Relaxed point defects in Na5Hf4Au3O12 (P-62m)

Each is one defect in a periodic cell, named by the atoms that it adds and removes. Nearby atoms may have rearranged, and its site needn't be the most stable one. Unless it was free, the lattice is the bulk crystal's, which may come from another functional.

Hf in place of one Na atom (Au9Hf13Na14O36, charge +3), loosely relaxed in r2SCAN:
72
Lattice="8.4738 4.8923 0 0 9.7847 0 0 0 11.7428" pbc="T T T"
Na 1.985 3.391 0
Na 4.584 4.882 -0.001
Na 1.978 6.374 0
Na 7.423 6.386 0
Na 4.856 8.174 0
Hf 1.762 9.774 0
Na 7.412 9.773 0
Na 4.85 11.364 0.001
Na 7.425 13.15 0
O 1.105 1.584 1.412
O 1.109 8.195 1.405
O 3.318 9.78 1.355
O 3.896 3.022 1.601
O 0.719 4.881 1.572
O 6.332 4.882 1.601
O 3.897 6.742 1.599
O 6.722 7.927 1.584
O 6.722 11.617 1.588
Hf 2.848 1.648 2.728
Hf 5.656 3.265 2.72
Hf 5.655 6.498 2.724
Hf 2.849 8.12 2.721
Hf 8.451 8.145 2.658
Hf 8.447 11.39 2.67
Na 2.795 4.886 3.209
Na 0.04 9.769 3.23
Na 5.716 9.775 3.369
O 1.715 6.811 3.748
O 1.713 2.956 3.758
O 4.972 4.882 3.83
O 7.415 6.775 3.814
O 4.574 7.931 3.813
O 2.254 9.775 3.809
O 7.88 9.77 3.793
O 4.576 11.619 3.814
O 7.41 12.767 3.819
Au 1.735 2.966 5.872
Au 4.917 4.889 5.871
Au 7.434 6.718 5.871
Au 1.752 6.804 5.872
Au 4.604 7.957 5.871
Au 2.208 9.786 5.872
Au 7.852 9.782 5.872
Au 4.621 11.584 5.872
Au 7.422 12.818 5.872
O 4.973 4.881 7.913
O 7.415 6.774 7.928
O 4.575 7.929 7.929
O 2.256 9.775 7.934
O 7.881 9.771 7.95
O 4.576 11.618 7.931
O 7.411 12.767 7.925
O 1.714 2.956 7.985
O 1.715 6.81 7.995
Na 5.717 9.774 8.378
Na 2.796 4.885 8.534
Na 0.041 9.769 8.513
Hf 2.848 1.648 9.017
Hf 5.656 6.497 9.019
Hf 2.849 8.119 9.021
Hf 5.657 13.05 9.023
Hf 8.452 8.145 9.083
Hf 8.448 11.39 9.075
O 3.897 3.021 10.143
O 6.333 4.881 10.142
O 3.899 6.743 10.144
O 0.719 4.881 10.171
O 6.723 7.927 10.158
O 6.721 11.615 10.156
O 1.104 1.584 10.331
O 1.109 8.193 10.337
O 3.318 9.779 10.388

Hf in place of one Au atom (Au8Hf13Na15O36, charge +3), loosely relaxed in r2SCAN:
72
Lattice="8.4738 4.8923 0 0 9.7847 0 0 0 11.7428" pbc="T T T"
Na 7.445 9.785 -0.001
O 1.052 1.83 1.605
O 3.875 3.045 1.616
O 0.709 4.89 1.633
O 6.336 4.89 1.619
O 3.879 6.735 1.621
O 6.705 7.936 1.622
O 1.057 7.951 1.61
O 3.502 9.782 1.631
O 6.703 11.627 1.617
Hf 2.819 1.657 2.641
Hf 2.825 8.124 2.643
Hf 5.652 3.274 2.721
Hf 5.655 6.506 2.725
Hf 8.456 8.15 2.715
Hf 8.452 11.417 2.714
Na 0.004 9.781 3.025
Na 5.657 9.785 3.015
Na 2.79 4.891 3.107
O 4.937 4.891 3.843
O 7.391 6.73 3.842
O 7.806 9.783 3.845
O 4.56 11.625 3.849
O 7.382 12.825 3.84
O 1.733 2.959 3.856
O 1.733 6.827 3.86
O 4.574 7.951 3.852
O 2.173 9.78 3.972
Au 1.743 2.86 5.869
Au 4.884 4.897 5.87
Au 7.39 6.669 5.869
Au 1.737 6.937 5.87
Au 4.664 7.994 5.87
Hf 2.668 9.761 5.87
Au 7.777 9.798 5.87
Au 4.64 11.622 5.87
Au 7.368 12.872 5.869
O 2.173 9.781 7.767
O 1.733 2.959 7.883
O 4.936 4.891 7.897
O 7.391 6.73 7.897
O 1.734 6.826 7.88
O 4.574 7.951 7.887
O 7.806 9.783 7.894
O 4.56 11.625 7.89
O 7.381 12.824 7.898
Na 2.789 4.891 8.634
Na 0.003 9.781 8.714
Na 5.657 9.786 8.723
Hf 5.653 3.274 9.018
Hf 5.655 6.507 9.015
Hf 8.456 8.15 9.024
Hf 8.452 11.417 9.025
Hf 2.819 1.658 9.099
Hf 2.826 8.125 9.096
O 1.052 1.831 10.134
O 3.876 3.046 10.123
O 0.707 4.891 10.107
O 6.335 4.891 10.12
O 3.879 6.737 10.119
O 6.706 7.937 10.118
O 1.057 7.951 10.129
O 3.503 9.783 10.108
O 6.704 11.628 10.123
Na 1.905 3.375 11.741
Na 4.594 4.888 11.741
Na 1.903 6.407 11.741
Na 7.577 6.436 11.741
Na 4.796 8.222 11.741
Na 1.753 9.782 11.741
Na 4.791 11.34 11.741
Na 7.574 13.132 11.742

Hf in place of one Au atom (Au8Hf13Na15O36, charge +2, atomic moments summing to 0.7 μB), loosely relaxed in r2SCAN:
72
Lattice="8.4738 4.8923 0 0 9.7847 0 0 0 11.7428" pbc="T T T"
Na 4.614 4.888 -0.001
Na 7.576 13.13 -0.001
O 1.064 1.839 1.598
O 3.882 3.056 1.6
O 0.706 4.891 1.621
O 6.339 4.896 1.614
O 3.888 6.734 1.599
O 1.063 7.944 1.598
O 6.711 7.942 1.621
O 3.521 9.784 1.611
O 6.71 11.629 1.616
Hf 2.832 8.129 2.643
Hf 2.838 1.653 2.651
Hf 5.654 3.271 2.73
Hf 5.654 6.508 2.722
Hf 8.465 8.147 2.709
Hf 8.46 11.423 2.714
Na 0.003 9.785 3.002
Na 2.798 4.889 3.08
Na 5.657 9.784 3.069
O 1.735 2.964 3.848
O 4.938 4.894 3.833
O 7.4 6.723 3.829
O 1.741 6.805 3.843
O 4.564 7.937 3.837
O 7.811 9.787 3.838
O 4.575 11.632 3.824
O 7.402 12.847 3.823
O 2.162 9.783 3.887
Au 1.75 2.873 5.87
Au 4.863 4.899 5.87
Au 7.433 6.62 5.87
Au 1.742 6.882 5.87
Au 4.573 8.038 5.87
Hf 2.319 9.721 5.87
Au 7.776 9.805 5.869
Au 4.589 11.535 5.87
Au 7.419 12.948 5.869
O 1.737 2.964 7.891
O 4.94 4.895 7.906
O 7.401 6.724 7.911
O 1.743 6.804 7.896
O 4.565 7.938 7.902
O 2.164 9.783 7.853
O 7.812 9.787 7.901
O 4.577 11.631 7.916
O 7.402 12.846 7.915
Na 2.801 4.889 8.66
Na 0.004 9.784 8.734
Na 5.658 9.783 8.673
Hf 5.655 3.272 9.01
Hf 5.655 6.508 9.018
Hf 8.466 8.148 9.03
Hf 8.461 11.422 9.026
Hf 2.839 1.654 9.089
Hf 2.833 8.128 9.097
O 1.065 1.839 10.141
O 3.883 3.057 10.139
O 0.708 4.891 10.118
O 6.34 4.897 10.126
O 3.889 6.734 10.142
O 1.064 7.945 10.141
O 6.712 7.942 10.119
O 3.521 9.784 10.128
O 6.712 11.629 10.124
Na 1.919 3.371 11.741
Na 1.913 6.407 11.741
Na 7.577 6.442 11.741
Na 4.799 8.239 11.742
Na 1.764 9.791 11.741
Na 7.444 9.789 11.741
Na 4.797 11.338 11.741

Au in place of one O atom (Au10Hf12Na15O35, charge +1), loosely relaxed in r2SCAN:
72
Lattice="8.4738 4.8923 0 0 9.7847 0 0 0 11.7428" pbc="T T T"
Na 7.46 9.788 0.005
Na 1.822 9.788 0.058
O 3.997 3.088 1.548
O 1.166 1.827 1.616
O 0.792 4.903 1.575
O 6.5 4.908 1.552
O 3.993 6.72 1.563
O 1.165 7.979 1.633
O 6.817 7.968 1.573
O 6.822 11.621 1.566
O 3.55 9.791 1.704
Hf 2.96 1.754 2.645
Hf 0.1 3.288 2.688
Hf 0.098 6.513 2.695
Hf 5.8 6.52 2.674
Hf 2.961 8.049 2.663
Hf 5.799 13.072 2.651
Na 0.135 9.794 3.095
Na 5.717 9.79 3.088
Na 2.97 4.9 3.19
O 1.857 3.075 3.802
O 5.126 4.899 3.794
O 1.854 6.727 3.812
O 7.503 6.789 3.812
O 4.711 7.849 3.803
O 7.876 9.79 3.81
O 4.721 11.738 3.781
O 7.483 12.788 3.813
Au 2.812 9.829 4.812
Au 4.954 4.911 5.841
Au 4.676 11.643 5.835
Au 1.813 3.051 5.856
Au 1.819 6.724 5.871
Au 7.407 6.815 5.865
Au 4.647 7.923 5.861
Au 7.749 9.785 5.853
Au 7.329 12.741 5.86
Au 0.677 9.699 6.221
O 1.711 3.006 7.896
O 4.93 4.889 7.89
O 1.714 6.757 7.91
O 7.356 6.756 7.911
O 4.526 7.928 7.896
O 7.76 9.777 7.894
O 4.526 11.627 7.88
O 7.339 12.784 7.9
O 2.057 9.773 8.022
Na 2.784 4.883 8.625
Na 5.616 9.779 8.665
Hf 5.588 3.254 9.014
Na 8.403 4.887 8.979
Hf 5.595 6.518 9.016
Hf 2.782 8.167 9.031
Hf 8.445 8.152 9.019
Hf 2.779 11.386 9.018
Hf 8.442 11.401 9.024
O 3.854 3.052 10.126
O 0.679 4.887 10.119
O 6.312 4.884 10.117
O 3.86 6.72 10.138
O 6.678 7.938 10.122
O 6.673 11.621 10.123
O 1.023 1.849 10.153
O 1.017 7.926 10.155
O 3.543 9.78 10.16
Na 1.953 3.377 11.68
Na 4.624 4.902 11.729
Na 1.951 6.417 11.695
Na 7.613 6.447 11.711
Na 4.812 8.24 11.674
Na 4.805 11.328 11.667
Na 7.611 13.127 11.7

Au in place of one O atom (Au10Hf12Na15O35, charge +3), relaxed in r2SCAN:
72
Lattice="8.4738 4.8923 0 0 9.7847 0 0 0 11.7428" pbc="T T T"
Na 1.82 9.787 0.045
O 3.935 3.086 1.518
O 6.44 4.906 1.53
O 3.932 6.713 1.515
O 6.761 7.961 1.549
O 6.758 11.623 1.548
O 1.12 1.834 1.605
O 0.746 4.903 1.564
O 1.117 7.963 1.602
O 3.435 9.793 1.879
Hf 2.918 1.816 2.624
Hf 0.039 3.29 2.643
Hf 0.03 6.516 2.647
Hf 5.754 6.511 2.632
Hf 2.918 7.985 2.616
Hf 5.759 13.082 2.624
Na 0.073 9.793 3.017
Na 5.657 9.791 3.153
Na 2.882 4.902 3.353
O 1.772 3.015 3.819
O 5.082 4.903 3.788
O 1.766 6.801 3.824
O 7.438 6.788 3.785
O 4.629 7.816 3.785
O 7.855 9.791 3.806
O 4.642 11.776 3.781
O 7.433 12.802 3.786
Au 2.952 9.81 5.284
Au 4.97 4.905 5.828
Au 7.369 6.84 5.817
Au 4.637 7.804 5.826
Au 7.791 9.774 5.837
Au 4.654 11.78 5.806
Au 7.34 12.73 5.825
Au 1.773 2.969 5.854
Au 1.735 6.828 5.852
Au 0.593 9.786 6.284
O 4.957 4.885 7.844
O 7.367 6.764 7.848
O 4.531 11.658 7.833
O 1.726 2.986 7.88
O 1.718 6.785 7.875
O 4.529 7.896 7.854
O 7.795 9.771 7.855
O 7.365 12.784 7.858
O 2.079 9.766 7.982
Na 2.798 4.885 8.595
Na 5.629 9.778 8.599
Hf 5.615 3.254 8.995
Na 8.432 4.876 9.003
Hf 5.616 6.511 8.996
Hf 8.463 8.145 9.005
Hf 2.799 8.159 9.037
Hf 2.795 11.387 9.025
Hf 8.457 11.402 9.006
O 1.04 1.839 10.13
O 3.876 3.049 10.093
O 0.685 4.88 10.088
O 6.323 4.882 10.084
O 3.88 6.711 10.102
O 1.036 7.918 10.134
O 6.696 7.924 10.083
O 6.688 11.621 10.085
O 3.556 9.776 10.151
Na 1.932 3.378 11.65
Na 4.851 8.207 11.622
Na 4.843 11.357 11.626
Na 4.6 4.892 11.663
Na 1.93 6.394 11.663
Na 7.612 6.441 11.68
Na 7.44 9.785 11.689
Na 7.612 13.122 11.67

Au in place of one O atom (Au10Hf12Na15O35, charge -1), loosely relaxed in r2SCAN:
72
Lattice="8.4738 4.8923 0 0 9.7847 0 0 0 11.7428" pbc="T T T"
Na 1.978 3.474 0.031
Na 1.975 6.299 0.016
O 3.794 3.079 1.547
O 6.265 4.889 1.535
O 3.8 6.692 1.53
O 0.982 7.905 1.539
O 0.982 1.865 1.551
O 0.624 4.887 1.561
O 6.635 7.942 1.557
O 6.635 11.621 1.554
O 3.405 9.779 1.657
Hf 2.734 1.689 2.626
Hf 5.571 3.256 2.649
Na 8.276 4.892 2.626
Hf 2.735 8.076 2.605
Hf 5.571 6.52 2.652
Hf 8.389 8.166 2.669
Hf 8.39 11.396 2.668
Na 2.785 4.881 3.243
Na 5.523 9.78 3.312
O 7.326 6.74 3.745
O 7.33 12.829 3.743
O 1.668 3.058 3.786
O 4.939 4.888 3.783
O 1.674 6.707 3.774
O 4.465 7.859 3.773
O 7.715 9.783 3.801
O 4.478 11.697 3.776
Au 1.666 9.754 4.508
Au 1.78 6.759 5.847
Au 7.405 6.809 5.797
Au 7.399 12.78 5.793
Au 1.764 3.003 5.852
Au 4.96 4.906 5.858
Au 4.613 7.819 5.854
Au 7.762 9.8 5.865
Au 4.672 11.745 5.86
Au 2.934 9.815 6.709
Na 8.458 4.901 7.587
O 1.815 2.991 7.903
O 5.108 4.897 7.91
O 1.817 6.796 7.902
O 7.431 6.843 7.859
O 4.633 7.823 7.936
O 7.898 9.789 7.903
O 4.654 11.742 7.948
O 7.433 12.741 7.854
Na 2.914 4.895 8.575
Na 5.705 9.783 8.56
O 1.671 9.785 8.928
Hf 0.093 6.534 9.048
Hf 0.094 3.259 9.054
Hf 5.731 6.522 9.073
Hf 2.862 8.184 9.1
Hf 2.865 11.392 9.098
Hf 5.735 13.059 9.075
O 0.745 4.896 10.129
O 6.794 7.952 10.144
O 6.798 11.632 10.144
O 3.986 3.093 10.183
O 6.424 4.901 10.182
O 3.987 6.702 10.183
O 3.865 9.789 10.157
O 1.201 2.101 10.296
O 1.202 7.687 10.294
Na 1.78 9.789 11.517
Na 4.61 4.9 11.659
Na 7.658 6.466 11.66
Na 4.819 8.248 11.695
Na 7.411 9.789 11.651
Na 4.812 11.326 11.695
Na 7.658 13.103 11.662

Au in place of one O atom (Au10Hf12Na15O35, charge -4, atomic moments summing to 0.7 μB), loosely relaxed in r2SCAN:
72
Lattice="8.4738 4.8923 0 0 9.7847 0 0 0 11.7428" pbc="T T T"
Na 4.83 8.304 0.002
Na 1.798 9.786 0.021
O 3.952 3.078 1.3
O 6.831 11.644 1.32
O 0.618 4.901 1.368
O 6.424 4.98 1.412
O 1.037 1.735 1.497
O 3.955 6.815 1.51
O 1.186 7.915 1.528
O 6.735 7.938 1.454
O 3.37 9.751 1.674
Hf 2.98 1.835 2.536
Hf 0.096 3.308 2.54
Hf 5.792 13.038 2.494
Hf 0.026 6.523 2.555
Hf 5.733 6.525 2.583
Hf 2.887 8.072 2.678
Na 0.073 0.097 2.887
O 1.923 3.311 3.309
O 4.792 11.569 3.329
O 7.525 12.903 3.427
O 5.13 4.865 3.699
O 7.42 6.86 3.707
O 1.765 6.714 3.786
O 4.601 7.772 3.845
O 7.931 9.793 3.751
Na 5.691 9.763 4.043
Na 2.95 4.872 4.365
Au 2.277 9.952 4.861
Au 8.363 13.956 5.688
Au 1.39 2.633 5.835
Au 7.338 6.753 5.833
Au 3.938 11.998 5.773
Au 5.293 4.753 5.852
Au 1.722 6.902 5.883
Au 4.548 7.832 5.901
Au 8.036 9.744 5.853
Au 6.553 12.005 5.939
O 1.823 6.832 7.95
O 4.598 7.906 7.937
O 7.99 9.815 7.939
O 5.103 4.911 7.967
O 7.419 6.886 7.953
O 2.281 9.832 8.082
O 1.907 3.135 8.231
O 4.714 11.554 8.236
O 7.566 12.958 8.241
Na 0.123 0.148 8.528
Na 5.803 9.734 8.526
Na 2.947 4.979 8.638
Hf 0.141 3.29 9.116
Hf 5.726 6.538 9.113
Hf 0.071 6.581 9.094
Hf 2.883 8.253 9.102
Hf 2.935 11.447 9.109
Hf 5.742 13.029 9.082
O 1.035 1.774 10.243
O 3.957 3.172 10.243
O 0.772 4.91 10.223
O 6.427 4.964 10.216
O 3.967 6.731 10.186
O 6.739 8.015 10.173
O 6.78 11.552 10.207
O 1.186 7.921 10.25
O 3.63 9.771 10.329
Na 7.698 13.2 11.637
Na 2.002 3.396 11.699
Na 4.615 4.906 11.694
Na 2.025 6.377 11.739
Na 7.646 6.44 11.688
Na 7.388 9.806 11.67
Na 4.905 11.312 11.663

Au in place of one Hf atom (Au10Hf11Na15O36, charge -3), loosely relaxed in r2SCAN:
72
Lattice="8.4738 4.8923 0 0 9.7847 0 0 0 11.7428" pbc="T T T"
Na 1.968 6.513 0.023
Na 4.659 8.226 0.016
Na 1.837 9.705 0.018
Na 1.874 3.352 0.13
Na 4.585 4.888 0.075
Na 7.633 6.491 0.14
Na 7.447 9.725 0.131
Na 4.778 11.309 0.076
Na 7.591 13.163 0.074
O 1.275 1.503 1.418
O 0.875 5.231 1.427
O 6.316 7.929 1.412
O 3.903 3.061 1.577
O 6.349 4.882 1.577
O 3.78 6.67 1.613
O 1.067 8.058 1.613
O 3.626 9.719 1.609
O 6.703 11.639 1.578
Au 0.014 3.304 2.424
Hf 2.791 1.643 2.697
Hf 0.001 6.494 2.709
Hf 5.681 6.551 2.696
Hf 2.826 8.151 2.692
Hf 5.65 3.265 2.759
Na 0.047 0.094 2.944
Na 5.703 9.702 2.943
Na 2.731 4.883 2.952
O 4.842 4.857 3.792
O 1.752 6.759 3.843
O 4.568 7.919 3.84
O 2.161 9.779 3.84
O 4.688 11.545 3.783
O 7.438 12.974 3.788
O 2.053 2.994 3.943
O 7.254 6.558 3.913
O 7.653 10.089 3.956
Au 4.826 4.878 5.841
Au 4.683 11.529 5.834
Au 7.451 12.961 5.839
Au 1.881 3.095 5.91
Au 7.41 6.613 5.893
Au 1.788 6.685 5.874
Au 4.609 7.973 5.87
Au 2.086 9.804 5.87
Au 7.659 9.886 5.922
O 4.966 4.892 7.925
O 1.746 6.734 7.943
O 4.588 7.921 7.938
O 2.142 9.792 7.939
O 4.575 11.637 7.923
O 7.407 12.816 7.924
O 1.755 3.051 7.969
O 7.417 6.732 7.961
O 7.772 9.775 7.977
Na 0.007 9.772 8.65
Na 2.828 4.894 8.663
Na 5.635 9.781 8.656
Hf 2.826 8.149 9.01
Hf 5.65 13.042 9.023
Hf 2.822 1.638 9.059
Hf 5.663 6.515 9.058
Hf 8.473 8.148 9.059
Hf 8.464 11.404 9.063
O 1.066 1.833 10.14
O 3.896 3.045 10.144
O 0.702 4.892 10.143
O 6.341 4.882 10.144
O 3.871 6.723 10.13
O 6.708 7.939 10.138
O 1.068 7.958 10.132
O 3.54 9.769 10.13
O 6.71 11.633 10.148

Au in place of one Hf atom (Au10Hf11Na15O36, charge -1), loosely relaxed in r2SCAN:
72
Lattice="8.4738 4.8923 0 0 9.7847 0 0 0 11.7428" pbc="T T T"
Na 4.612 4.882 0.002
Na 1.919 6.419 0.025
Na 1.749 9.793 0.028
Na 4.77 11.31 0.041
Na 1.906 3.344 0.098
Na 7.554 6.512 0.061
Na 7.402 9.663 0.099
O 6.272 7.932 1.333
O 3.922 3.054 1.612
O 6.379 4.89 1.575
O 0.829 4.954 1.622
O 3.76 6.665 1.626
O 1.043 7.971 1.591
O 3.481 9.776 1.6
O 6.745 11.633 1.584
O 1.068 1.877 1.691
Hf 5.636 6.592 2.594
Hf 5.66 3.277 2.737
Au 0.056 3.379 2.735
Hf 0.008 6.563 2.711
Hf 2.815 8.173 2.725
Hf 2.859 1.677 2.818
Na 5.673 9.714 2.842
Na 0.001 0.09 3.012
Na 2.832 4.923 3.049
O 7.436 6.848 3.741
O 5.002 4.902 3.808
O 1.735 6.769 3.845
O 4.576 7.945 3.796
O 2.119 9.791 3.848
O 7.718 9.815 3.794
O 4.742 11.515 3.785
O 7.447 12.868 3.816
O 2.265 3.047 4.057
Au 4.916 4.895 5.844
Au 7.479 6.772 5.795
Au 4.598 7.983 5.843
Au 7.727 9.763 5.846
Au 4.7 11.482 5.848
Au 1.784 6.676 5.883
Au 2.046 9.798 5.886
Au 7.445 12.876 5.864
Au 1.981 3.139 6
O 4.957 4.873 7.902
O 1.737 6.719 7.939
O 7.407 6.75 7.873
O 4.558 7.921 7.904
O 2.12 9.787 7.94
O 7.806 9.774 7.919
O 4.563 11.609 7.925
O 7.397 12.794 7.919
O 1.759 3.051 8.017
Na 8.447 4.884 8.625
Na 5.654 9.76 8.648
Na 2.827 4.891 8.719
Hf 5.65 6.512 8.999
Hf 2.803 8.139 9.014
Hf 8.458 8.139 9.046
Hf 5.639 13.029 9.012
Hf 2.818 11.398 9.071
Hf 8.454 11.395 9.059
O 6.341 4.883 10.109
O 3.87 6.701 10.104
O 1.054 7.926 10.148
O 6.689 7.933 10.088
O 6.69 11.614 10.139
O 1.047 1.823 10.182
O 3.894 3.035 10.157
O 0.662 4.88 10.179
O 3.506 9.756 10.156
Na 4.585 8.24 11.702
Na 7.564 13.148 11.741

Au in place of one Hf atom (Au10Hf11Na15O36, charge -2, atomic moments summing to 1 μB), loosely relaxed in r2SCAN:
72
Lattice="8.4738 4.8923 0 0 9.7847 0 0 0 11.7428" pbc="T T T"
Na 4.599 4.878 0.032
Na 1.923 6.466 0.029
Na 7.568 13.157 0.021
Na 1.879 3.361 0.121
Na 7.594 6.514 0.11
Na 7.423 9.663 0.132
Na 1.775 9.805 0.055
Na 4.784 11.313 0.05
O 6.283 7.922 1.353
O 0.844 5.08 1.51
O 1.166 1.712 1.566
O 3.923 3.052 1.593
O 6.366 4.881 1.571
O 3.764 6.667 1.62
O 1.052 8.02 1.602
O 3.55 9.75 1.605
O 6.733 11.636 1.573
Hf 5.657 6.573 2.626
Au 0.072 3.346 2.717
Hf 0.014 6.529 2.692
Hf 2.823 8.162 2.713
Hf 5.661 13.052 2.748
Hf 2.836 1.658 2.76
Na 5.697 9.704 2.881
Na 0.021 0.083 2.981
Na 2.792 4.906 2.995
O 4.932 4.877 3.797
O 7.35 6.718 3.804
O 1.745 6.762 3.84
O 4.576 7.931 3.813
O 2.14 9.785 3.846
O 4.738 11.516 3.78
O 7.449 12.907 3.8
O 7.71 9.921 3.853
O 2.243 3.024 4.029
Au 4.866 4.886 5.839
Au 7.442 6.706 5.826
Au 4.704 11.491 5.839
Au 7.448 12.913 5.847
Au 1.786 6.68 5.878
Au 4.601 7.985 5.853
Au 2.059 9.803 5.881
Au 7.7 9.804 5.867
Au 1.969 3.127 5.976
O 4.949 4.885 7.91
O 1.739 6.725 7.942
O 7.406 6.74 7.904
O 4.563 7.926 7.919
O 2.122 9.791 7.941
O 7.783 9.775 7.933
O 4.561 11.616 7.922
O 7.398 12.807 7.914
O 1.756 3.057 8.003
Na 8.455 4.883 8.645
Na 2.823 4.895 8.728
Na 5.643 9.771 8.658
Hf 5.65 6.516 9.021
Hf 2.806 8.147 9.017
Hf 8.456 8.145 9.045
Hf 5.638 13.034 9.007
Hf 2.815 11.409 9.069
Hf 8.45 11.399 9.055
O 3.892 3.043 10.147
O 6.336 4.882 10.114
O 3.864 6.71 10.115
O 1.05 7.938 10.138
O 6.692 7.937 10.104
O 6.689 11.622 10.133
O 1.046 1.832 10.163
O 0.671 4.886 10.157
O 3.51 9.765 10.153
Na 4.603 8.236 11.724
